Relaxed surfaces of Ga2TeS2 (I41md)

Miller indices refer to the conventional cell with roughly a = 7.1 Å, c = 10.2 Å. A slab's termination, or an adsorbate's site, needn't be the most stable one. Unless it was free, the lattice is the bulk crystal's, which may come from another functional.

A (110) slab (12 Ga, 12 S and 6 Te atoms), relaxed in r2SCAN+rVV10:
30
Lattice="7.0342 0 0 -0.0776 7.0338 0 0 0 29.0456" pbc="T T F"
S 4.513 1.435 6.915
Ga 2.405 1.267 7.358
Te 0.543 2.709 8.194
S 2.382 6.474 8.834
Ga 4.461 0.707 9.113
S 5.917 6.103 9.504
Ga 0.701 0.608 9.695
Te 4.101 2.629 10.805
Ga 6.14 6.008 11.839
S 0.69 0.772 11.985
S 0.643 4.324 12.02
Ga 6.224 2.495 12.182
Te 4.048 6.226 13.279
Ga 0.776 4.109 14.354
S 2.499 2.623 14.543
S 6.017 2.623 14.503
Ga 4.293 4.109 14.691
Te 0.531 6.226 15.767
Ga 2.707 2.495 16.864
S 4.16 4.324 17.025
S 4.207 0.772 17.061
Ga 2.623 6.008 17.207
Te 0.584 2.629 18.241
Ga 4.218 0.608 19.35
S 2.4 6.103 19.541
Ga 0.944 0.707 19.933
S 5.899 6.474 20.212
Te 4.06 2.709 20.852
Ga 5.922 1.267 21.688
S 0.996 1.435 22.131

A (211) slab (16 Ga, 16 S and 8 Te atoms), relaxed in r2SCAN+rVV10 with the first 13 atoms held:
40
Lattice="7.0342 0 0 -3.4007 11.6526 0 0 0 26.1869" pbc="T T F"
Ga 6.26 1.179 10.981
S 0.723 2.792 11.56
Ga -0.736 4.477 12.232
Ga -2.624 10.475 12.313
Te 4.199 7.96 12.646
Ga 0.893 10.362 12.554
S 6.017 0.116 13.037
S 2.5 0.093 13.085
S 0.762 5.954 13.102
Te 4.16 3.726 13.393
Ga -0.697 7.548 13.967
S 0.8 9.161 14.546
Ga -0.658 10.846 15.218
S 4.321 4.772 6.985
Te 0.777 2.533 7.508
S 3.533 8.502 7.602
Ga 3.286 6.366 8.018
Ga 4.389 3.988 9.108
Ga 2.865 9.502 9.429
Ga 0.83 3.997 9.466
Te 4.072 1.518 9.703
S 2.613 5.433 9.978
S -1.012 5.33 10.102
S -2.747 11.14 10.072
Te 0.652 8.935 10.466
Ga 0.832 5.255 15.329
Ga 4.31 5.076 15.573
Te 0.695 2.602 15.721
S -0.986 6.501 16.033
S 2.551 6.432 16.171
S 4.23 0.581 16.252
Te -2.595 10.114 16.784
Ga 2.947 2.358 17.007
S 4.427 3.918 17.566
Ga 0.285 0.837 17.993
Ga 2.501 5.396 18.534
Ga 0.519 11.555 18.494
Te -0.55 9.225 18.572
S 2.235 1.489 19.043
S 5.773 0.543 19.553

A (110) slab (20 Ga, 20 S and 10 Te atoms), relaxed in r2SCAN+rVV10 with the first 18 atoms held:
50
Lattice="7.0342 0 0 -0.0776 7.0338 0 0 0 38.9385" pbc="T T F"
Ga 4.255 4.3 14.656
Te 0.527 6.436 15.759
Ga 2.704 2.731 16.862
S 4.201 1.025 17.023
S 4.162 4.542 16.969
Ga 2.665 6.248 17.13
Te 0.566 2.919 18.233
Ga 4.294 0.783 19.336
S 2.422 6.339 19.442
S 5.939 6.339 19.496
Ga 0.777 0.783 19.603
Te 4.083 2.919 20.706
Ga 6.182 6.248 21.809
S 0.684 1.025 21.916
S 0.645 4.542 21.969
Ga 6.221 2.731 22.076
Te 4.044 6.436 23.179
Ga 0.738 4.3 24.282
S 4.502 1.639 6.886
Ga 2.395 1.47 7.335
Te 0.537 2.916 8.174
S 2.376 6.68 8.814
Ga 4.455 0.914 9.086
S 5.914 6.312 9.474
Ga 0.699 0.816 9.677
Te 4.093 2.839 10.772
Ga 6.123 6.208 11.808
S 0.674 0.973 11.966
S 0.632 4.53 12
Ga 6.212 2.698 12.153
Te 4.025 6.42 13.24
Ga 0.745 4.32 14.334
S 2.456 2.825 14.537
S 5.991 2.829 14.469
S 5.973 2.825 24.402
S 2.474 2.829 24.469
Ga 4.262 4.32 24.605
Te 0.507 6.42 25.699
Ga 2.695 2.698 26.785
S 4.149 4.53 26.938
S 4.191 0.973 26.972
Ga 2.606 6.208 27.131
Te 0.576 2.839 28.166
Ga 4.216 0.816 29.262
S 2.397 6.312 29.465
Ga 0.938 0.914 29.853
S 5.894 6.68 30.124
Te 4.054 2.916 30.765
Ga 5.912 1.47 31.604
S 0.984 1.639 32.052
